Relaxed surfaces of O7Ni6Li2 (R-3m)

Miller indices refer to the conventional cell with roughly a = 3.0 Å, c = 51.1 Å. A slab's termination, or an adsorbate's site, needn't be the most stable one. Unless it was free, the lattice is the bulk crystal's, which may come from another functional.

A (0001) slab (2 Li, 6 Ni and 7 O atoms), relaxed in r2SCAN+rVV10+U:
15
Lattice="2.9873 0 0 -1.4936 2.5871 0 0 0 29.64" pbc="T T F"
Li 0 0 7.023
O 0 1.725 7.664
Ni 1.494 0.862 8.868
O 0 0 10.065
Ni 0 1.725 11.253
O 1.494 0.862 12.441
Ni 0 0 13.631
O 0 1.725 14.82
Ni 1.494 0.862 16.009
O 0 0 17.199
Ni 0 1.725 18.388
O 1.494 0.862 19.576
Ni 0 0 20.773
O 0 1.725 21.976
Li 1.494 0.862 22.615

A (1 0 -1 10) slab (10 Li, 30 Ni and 35 O atoms), relaxed in r2SCAN+rVV10+U:
75
Lattice="2.9873 0 0 0 19.0696 0 0 0 25.6036" pbc="T T F"
Li 1.494 0.504 7.119
O 0 1.575 7.152
O 1.494 7.668 7.191
Ni 0 6.452 7.289
Li 1.494 2.615 7.442
Ni 0 9.119 7.664
O 1.494 10.438 7.888
Ni 0 11.868 8.157
O 1.494 13.238 8.323
Ni 0 14.664 8.539
O 1.494 16.054 8.686
Ni 0 17.486 8.911
O 0 5.84 9.02
O 1.494 18.853 9.001
Ni 0 1.366 9.139
O 1.494 2.779 9.391
Li 0 3.908 9.543
Ni 1.494 7.2 9.456
O 0 8.636 9.644
Ni 1.494 10.084 9.971
O 0 11.497 10.175
Ni 1.494 12.948 10.393
O 0 14.377 10.571
Ni 1.494 15.833 10.749
Li 0 5.822 10.895
O 0 17.272 10.941
Ni 1.494 18.759 11.073
O 0 1.119 11.296
Ni 1.494 2.615 11.411
O 1.494 6.844 11.459
O 0 4.069 11.717
Ni 0 8.302 11.798
O 1.494 9.729 12.007
Li 1.494 4.998 12.281
Ni 0 11.185 12.276
O 1.494 12.641 12.439
Ni 0 14.096 12.63
O 1.494 15.557 12.802
Ni 0 17.017 12.974
O 1.494 18.473 13.165
Ni 0 0.859 13.327
Li 1.494 7.045 13.319
O 1.494 2.315 13.597
Ni 0 3.743 13.803
O 0 7.974 13.883
O 1.494 5.2 14.141
Ni 1.494 9.428 14.191
O 0 10.925 14.307
Ni 1.494 12.354 14.531
Li 0 6.222 14.704
O 0 13.842 14.663
Ni 1.494 15.28 14.854
O 0 16.737 15.032
Ni 1.494 18.166 15.21
O 0 0.547 15.429
Ni 1.494 1.961 15.633
O 0 3.409 15.957
Ni 1.494 4.844 16.145
Li 0 8.134 16.058
O 1.494 9.263 16.211
Ni 0 10.677 16.464
O 0 6.206 16.579
O 1.494 12.26 16.603
Ni 0 13.627 16.692
O 1.494 15.06 16.918
Ni 0 16.45 17.064
O 1.494 17.877 17.28
Ni 0 0.177 17.446
O 1.494 1.608 17.717
Ni 0 2.928 17.938
Li 1.494 9.428 18.161
Ni 0 5.596 18.311
O 1.494 4.38 18.409
O 0 10.467 18.45
Li 1.494 11.539 18.484

A (1 0 -1 10) slab (10 Li, 30 Ni and 35 O atoms, net moment 0.7 μB), relaxed in r2SCAN+rVV10+U with the first 27 atoms held:
75
Lattice="2.9873 0 0 0 19.0696 0 0 0 25.3829" pbc="T T F"
Ni 1.494 4.913 10.726
Ni 0 10.647 10.72
O 1.494 12.102 10.949
O 0 6.379 10.95
Ni 0 13.551 11.181
Li 1.494 7.338 11.431
O 1.494 15.001 11.413
Ni 0 16.45 11.645
O 1.494 17.9 11.877
Ni 0 0.28 12.109
O 1.494 1.729 12.341
Li 1.494 9.392 12.323
Ni 0 3.179 12.573
O 1.494 4.628 12.805
O 0 10.351 12.803
Ni 0 6.083 13.034
Ni 1.494 11.817 13.027
O 1.494 7.549 13.258
O 0 13.272 13.256
Ni 1.494 14.721 13.488
Li 0 8.508 13.738
O 0 16.171 13.72
Ni 1.494 17.62 13.952
O 0 0 14.184
Ni 1.494 1.45 14.416
O 0 2.899 14.648
Li 0 10.562 14.63
Ni 0 14.407 7.158
O 1.494 15.696 7.325
Li 1.494 7.024 7.53
Ni 0 17.157 7.59
O 1.494 18.532 7.778
Ni 0 0.914 8.033
O 0 8.02 8.112
O 1.494 2.308 8.222
Ni 0 3.757 8.436
Ni 1.494 9.44 8.44
O 1.494 5.17 8.529
O 0 10.916 8.667
Ni 1.494 12.313 8.882
Li 0 6.152 9.058
O 0 13.794 9.065
Ni 1.494 15.306 9.38
O 0 16.739 9.581
Ni 1.494 18.22 9.839
O 0 0.577 10.045
Li 0 8.179 9.987
Ni 1.494 2.037 10.286
O 0 3.483 10.485
O 1.494 9.169 10.479
Ni 1.494 4.337 14.889
O 0 5.809 15.087
O 1.494 11.522 15.14
Ni 1.494 7.259 15.347
Ni 0 12.965 15.379
O 1.494 14.401 15.549
O 0 8.746 15.57
Ni 0 15.886 15.778
O 1.494 17.307 15.972
Li 1.494 9.705 16.098
O 1.494 1.219 16.427
Ni 0 18.821 16.37
Ni 0 2.6 16.687
O 1.494 4.074 16.921
Ni 0 5.497 17.129
Li 1.494 11.713 17.051
O 1.494 6.955 17.381
O 0 12.721 17.526
Ni 0 8.401 17.616
Ni 1.494 14.13 17.615
O 0 15.572 17.809
O 1.494 9.848 17.963
Ni 1.494 16.971 18.012
O 0 18.15 18.215
Li 0 10.793 18.575

A (1 0 -1 10) slab (10 Li, 30 Ni and 35 O atoms, net moment 0.7 μB), relaxed in r2SCAN+rVV10+U with the first 26 atoms held:
75
Lattice="2.9873 0 0 0 19.0696 0 0 0 25.3653" pbc="T T F"
O 1.494 9.888 10.718
O 0 15.612 10.717
Ni 1.494 17.061 10.949
Li 0 10.848 11.199
O 0 18.51 11.181
Ni 1.494 0.89 11.413
O 0 2.34 11.645
Ni 1.494 3.789 11.877
O 0 5.239 12.109
Li 0 12.902 12.091
Ni 1.494 6.688 12.341
O 0 8.138 12.573
O 1.494 13.861 12.572
Ni 1.494 9.593 12.802
Ni 0 15.326 12.795
O 0 11.058 13.026
O 1.494 16.782 13.024
Ni 0 18.231 13.257
O 1.494 0.611 13.488
Li 1.494 12.018 13.506
Ni 0 2.06 13.72
O 1.494 3.51 13.952
Ni 0 4.959 14.184
O 1.494 6.409 14.416
Li 1.494 14.072 14.398
Ni 0 7.858 14.648
O 0 0.396 7.152
Li 0 10.612 7.259
Ni 1.494 1.575 7.358
O 0 2.991 7.571
Ni 1.494 4.413 7.809
O 1.494 11.544 7.874
O 0 5.83 7.999
Ni 1.494 7.265 8.207
Ni 0 13.004 8.209
O 0 8.677 8.319
O 1.494 14.436 8.439
Ni 0 15.912 8.679
Li 1.494 9.695 8.786
O 1.494 17.296 8.936
Ni 0 18.768 8.988
O 1.494 1.211 9.393
Ni 0 2.631 9.597
Li 1.494 11.71 9.735
O 1.494 4.11 9.844
Ni 0 5.548 10.038
O 1.494 7.002 10.28
O 0 12.662 10.262
Ni 0 8.45 10.458
Ni 1.494 14.157 10.47
O 1.494 9.31 14.878
O 0 15.03 14.945
Ni 0 10.779 15.106
Ni 1.494 16.468 15.126
O 1.494 12.248 15.353
O 0 17.923 15.353
Ni 1.494 0.291 15.537
O 0 1.776 15.784
Li 0 13.229 15.864
Ni 1.494 3.208 15.983
O 0 4.719 16.295
Ni 1.494 6.197 16.479
O 0 7.591 16.7
Li 0 15.232 16.825
Ni 1.494 9.054 16.903
O 0 10.47 17.161
O 1.494 16.233 17.332
Ni 1.494 11.933 17.391
Ni 0 17.628 17.4
O 1.494 0.022 17.603
O 0 13.363 17.743
Ni 0 1.387 17.78
O 1.494 2.85 18.041
Ni 0 4.139 18.206
Li 1.494 14.328 18.338
